Relaxed surfaces of NaFeCr4S8 (Cm)

Miller indices refer to the conventional cell with roughly a = 12.1 Å, b = 7.0 Å, c = 8.7 Å, beta = 134.4°. A slab's termination, or an adsorbate's site, needn't be the most stable one. Unless it was free, the lattice is the bulk crystal's, which may come from another functional.

A (001) slab (8 Cr, 2 Fe, 2 Na and 16 S atoms, net moment 14 μB), relaxed in r2SCAN with the first 10 atoms held:
28
Lattice="6.9852 0 0 -3.4926 6.0644 0 0 0 26.5181" pbc="T T F"
S 1.749 1.026 11.106
S 5.236 1.026 11.106
S 0 4.033 11.074
S 3.493 4.042 11.235
Na 0 6 12.88
Fe 3.493 4.013 13.639
S 0 1.997 14.741
S 3.493 1.993 14.695
S -1.745 4.982 14.677
S 1.745 4.982 14.677
S -1.874 5.109 8.424
S 1.874 5.109 8.424
S 0 1.902 8.456
S 3.493 2.066 8.529
Fe 0 4.062 8.533
Cr 3.493 0.123 9.788
Cr 0 0.014 9.942
Cr 1.822 2.989 9.872
Cr 5.163 2.989 9.872
Cr 3.493 6.043 16
Cr -1.712 2.98 16.064
Cr 1.712 2.98 16.064
Cr 0 5.99 16.251
S 3.493 3.991 17.337
S 1.735 0.969 17.362
S 5.25 0.969 17.362
S 0 3.979 17.399
Na 3.493 5.931 19.134

A (010) slab (12 Cr, 3 Fe, 3 Na and 24 S atoms, net moment 21 μB), relaxed in r2SCAN:
42
Lattice="8.6555 0 0 0.2334 8.728 0 0 0 25.2949" pbc="T T F"
S 7.57 0.353 7.213
S 5.972 4.132 7.224
Cr 6.647 2.212 7.986
Na 6.472 6.776 8.021
S 3.929 6.38 9.006
S 4.886 1.808 9.219
Cr 4.647 4.244 9.215
S 0.524 6.281 9.16
Cr 8.766 8.662 9.335
S 8.316 2.441 9.47
Fe 8.513 4.69 10.653
Cr 2.375 6.381 10.746
S 2.873 4.05 10.848
S 6.169 4.427 10.946
S 7.027 8.31 10.893
S 1.798 8.675 10.929
Cr 6.476 2.006 10.994
S 4.806 1.816 12.647
Na 2.139 2.054 12.647
S 8.128 2.107 12.647
Cr 4.466 4.367 12.647
S 0.537 5.972 12.647
S 3.952 6.667 12.647
Fe 5.623 8.321 12.647
Cr 8.774 8.404 12.647
Cr 6.476 2.006 14.301
S 6.169 4.427 14.349
S 2.873 4.05 14.446
S 7.027 8.31 14.402
S 1.798 8.675 14.366
Cr 2.375 6.381 14.548
Fe 8.513 4.69 14.642
S 8.316 2.441 15.825
Cr 8.766 8.662 15.96
S 4.886 1.808 16.075
Cr 4.647 4.244 16.08
S 0.524 6.281 16.135
S 3.929 6.38 16.288
Cr 6.647 2.212 17.309
Na 6.472 6.776 17.273
S 7.57 0.353 18.082
S 5.972 4.132 18.07

A (001) slab (16 Cr, 4 Fe, 4 Na and 32 S atoms, net moment 28 μB), relaxed in r2SCAN with the first 20 atoms held:
56
Lattice="6.9983 0 0 -0.0261 12.1063 0 0 0 27.2771" pbc="T T F"
S 6.981 4.04 11.833
S 3.469 10.093 11.833
S 1.763 1.004 11.865
S 3.503 4.025 11.865
S 5.249 7.057 11.865
S -0.01 10.078 11.865
S 5.246 1.009 11.994
S 1.734 7.062 11.994
Na 1.687 3.059 13.639
Na 5.173 9.112 13.639
Fe 5.221 1.024 14.398
Fe 1.708 7.077 14.398
S 6.933 2.055 15.436
S 1.676 5.079 15.436
S 3.421 8.108 15.436
S 5.162 11.132 15.436
S 3.47 2.032 15.454
S 5.217 5.056 15.5
S 6.956 8.085 15.454
S 1.705 11.109 15.5
Na -0.019 12.096 7.251
S 6.983 1.901 9.174
S 1.861 5.119 9.16
S 5.129 5.097 9.194
S 3.466 7.905 9.162
Fe 3.485 10.034 9.161
S 1.629 11.171 9.186
S 5.323 11.185 9.17
S 3.534 1.994 9.27
S 0.023 8.052 9.276
Fe 0.011 4.06 9.407
Cr 3.499 0.066 10.626
Cr 1.868 2.959 10.551
Cr 5.15 2.974 10.636
Cr -0.01 6.171 10.634
Cr 1.666 9.036 10.642
Cr 5.327 9.018 10.555
Cr 3.498 6.049 10.687
Cr -0.013 12.091 10.725
Cr 6.978 0.009 16.757
Cr 5.203 3.094 16.829
Cr 3.503 6.047 16.845
Cr 3.413 12.093 16.823
Cr 6.884 6.048 16.874
Cr 1.709 9.157 16.859
Cr 1.708 3.091 17.013
Cr 5.172 9.073 17.01
S 1.7 7.075 17.981
S 1.705 1.025 18.11
S 5.205 1.036 18.08
S 3.47 4.075 18.143
S 6.941 10.121 18.125
S 6.936 4.063 18.156
S 5.186 7.064 18.16
S 3.436 10.115 18.156
Na 6.887 0.096 19.957

A (001) slab (16 Cr, 4 Fe, 4 Na and 32 S atoms, net moment 28 μB), relaxed in r2SCAN with the first 20 atoms held:
56
Lattice="6.9983 0 0 -0.0261 12.1063 0 0 0 27.2771" pbc="T T F"
S 6.981 4.04 11.833
S 3.469 10.093 11.833
S 1.763 1.004 11.865
S 3.503 4.025 11.865
S 5.249 7.057 11.865
S -0.01 10.078 11.865
S 5.246 1.009 11.994
S 1.734 7.062 11.994
Na 1.687 3.059 13.639
Na 5.173 9.112 13.639
Fe 5.221 1.024 14.398
Fe 1.708 7.077 14.398
S 6.933 2.055 15.436
S 1.676 5.079 15.436
S 3.421 8.108 15.436
S 5.162 11.132 15.436
S 3.47 2.032 15.454
S 5.217 5.056 15.5
S 6.956 8.085 15.454
S 1.705 11.109 15.5
Na -0.016 12.101 7.246
S 6.982 1.897 9.174
S 1.861 5.12 9.162
S 5.124 5.098 9.194
S 3.468 7.914 9.16
S 1.627 11.169 9.187
S 5.328 11.183 9.169
S 3.534 1.997 9.271
S 0.024 8.046 9.277
Fe 3.486 10.046 9.272
Fe 0.01 4.06 9.356
Cr 3.502 0.087 10.631
Cr 1.862 2.967 10.55
Cr 5.156 2.983 10.632
Cr -0.01 6.156 10.639
Cr 1.655 9.022 10.646
Cr 5.338 9.007 10.557
Cr 3.5 6.049 10.688
Cr -0.014 12.094 10.72
Cr 6.979 0.007 16.757
Cr 5.201 3.099 16.828
Cr 3.503 6.05 16.845
Cr 3.41 12.089 16.824
Cr 6.887 6.055 16.869
Cr 1.709 9.147 16.854
Cr 1.708 3.092 17.012
Cr 5.172 9.073 17.013
S 1.701 7.073 18.006
S 1.705 1.026 18.11
S 5.206 1.037 18.078
S 3.469 4.075 18.143
S 6.941 10.119 18.125
S 6.937 4.065 18.154
S 5.187 7.066 18.163
S 3.436 10.112 18.156
Na 6.886 0.092 19.957

A (11-2) slab (12 Cr, 3 Fe, 3 Na and 24 S atoms, net moment 21 μB), relaxed in r2SCAN with the first 17 atoms held:
42
Lattice="6.9983 0 0 -1.8161 11.033 0 0 0 24.7045" pbc="T T F"
Fe 3.498 6.898 10.46
S 5.293 2.949 10.827
S 1.773 2.944 10.862
Cr 0.015 1.404 11.317
Cr 3.556 1.355 11.365
S 3.495 10.849 11.826
S -0.046 10.831 11.892
Na -0.035 8.149 12.235
S 3.524 5.528 12.436
S 0.04 5.452 12.539
Cr 5.285 4 12.875
Cr 1.768 3.916 13.035
S 0.052 2.29 13.574
S 3.515 2.298 13.602
Fe 1.802 0.861 13.877
S 1.78 7.945 14.244
S 5.259 7.94 14.28
S 3.486 8.968 7.407
S 0.003 9.062 7.449
S 0.027 6.055 8.083
Cr 5.279 7.543 8.086
Cr 1.723 7.565 8.16
S 3.498 5.941 8.447
Na 3.398 3.226 8.622
S 0.007 0.55 9.09
S 3.567 0.515 9.117
Cr -0.058 10.155 9.474
Cr 3.494 10 9.619
S 5.225 8.37 10.214
S 1.774 8.37 10.273
Cr 0.135 6.325 14.721
Cr 3.443 6.399 14.712
S 1.803 4.823 15.261
S 5.273 4.784 15.303
Na 5.273 2.149 15.847
S 0.018 10.675 15.801
S 3.474 10.585 16.011
Cr 1.769 9.09 16.197
Cr 5.243 9.203 16.227
Fe 5.321 6.682 16.457
S 3.385 7.509 17.047
S 0.049 7.742 17.227

A (100) slab (12 Cr, 3 Fe, 3 Na and 24 S atoms, net moment 21 μB), relaxed in r2SCAN with the first 14 atoms held:
42
Lattice="6.9852 0 0 0 8.6555 0 0 0 26.1152" pbc="T T F"
S 3.493 4.817 11.774
S 0 4.853 11.803
Na 3.493 2.082 11.994
Cr 1.737 6.471 12.023
Cr 5.248 6.471 12.023
S 3.493 8.073 12.155
S 0 8.194 12.26
Fe 0 1.248 13.95
S 1.748 2.669 13.974
S 5.237 2.669 13.974
Cr 0 4.346 14.128
Cr 3.493 4.513 14.311
S 1.743 6.008 14.341
S 5.242 6.008 14.341
S 0 3.562 7.32
S 3.493 0.659 7.409
Na 0 6.271 7.397
S 0 0.467 7.537
Cr 1.705 2.103 7.897
Cr 5.28 2.103 7.897
S 3.493 3.758 8.068
Fe 3.493 5.424 9.583
S 1.744 6.881 9.564
S 5.242 6.881 9.564
Cr 3.493 8.568 9.781
Cr 0 0.009 9.892
S 1.718 1.546 10.08
S 5.267 1.546 10.08
S 0 0.6 16.109
S 3.493 0.564 16.134
Cr 1.741 2.259 16.384
Cr 5.244 2.259 16.384
Na 0 6.485 16.437
S 0 3.837 16.521
S 3.493 4.042 16.588
Fe 3.493 6.486 17.028
Cr 0 0.165 18.4
Cr 3.493 0.201 18.382
S 1.816 7.119 18.386
S 5.169 7.119 18.386
S 1.739 1.728 18.72
S 5.246 1.728 18.72

A (100) slab (12 Cr, 3 Fe, 3 Na and 24 S atoms, net moment 21 μB), relaxed in r2SCAN with the first 14 atoms held:
42
Lattice="6.9852 0 0 0 8.6555 0 0 0 26.1152" pbc="T T F"
S 3.493 4.817 11.774
S 0 4.853 11.803
Na 3.493 2.082 11.994
Cr 1.737 6.471 12.023
Cr 5.248 6.471 12.023
S 3.493 8.073 12.155
S 0 8.194 12.26
Fe 0 1.248 13.95
S 1.748 2.669 13.974
S 5.237 2.669 13.974
Cr 0 4.346 14.128
Cr 3.493 4.513 14.311
S 1.743 6.008 14.341
S 5.242 6.008 14.341
S 3.493 0.615 7.413
Na 0 6.346 7.374
S 0 0.53 7.53
S 0 3.62 7.717
Cr 1.748 2.144 7.923
Cr 5.237 2.144 7.923
S 3.493 3.795 8.039
Fe 3.493 5.439 9.587
S 1.74 6.886 9.571
S 5.246 6.886 9.571
Cr 3.493 8.57 9.775
Cr 0 0.028 9.888
S 1.724 1.55 10.094
S 5.261 1.55 10.094
S 0 0.6 16.109
S 3.493 0.566 16.133
Cr 1.741 2.259 16.384
Cr 5.245 2.259 16.384
Na 0 6.486 16.435
S 0 3.838 16.523
S 3.493 4.04 16.589
Fe 3.493 6.487 17.021
Cr 0 0.165 18.399
Cr 3.493 0.2 18.379
S 1.816 7.117 18.384
S 5.169 7.117 18.384
S 1.739 1.726 18.72
S 5.246 1.726 18.72
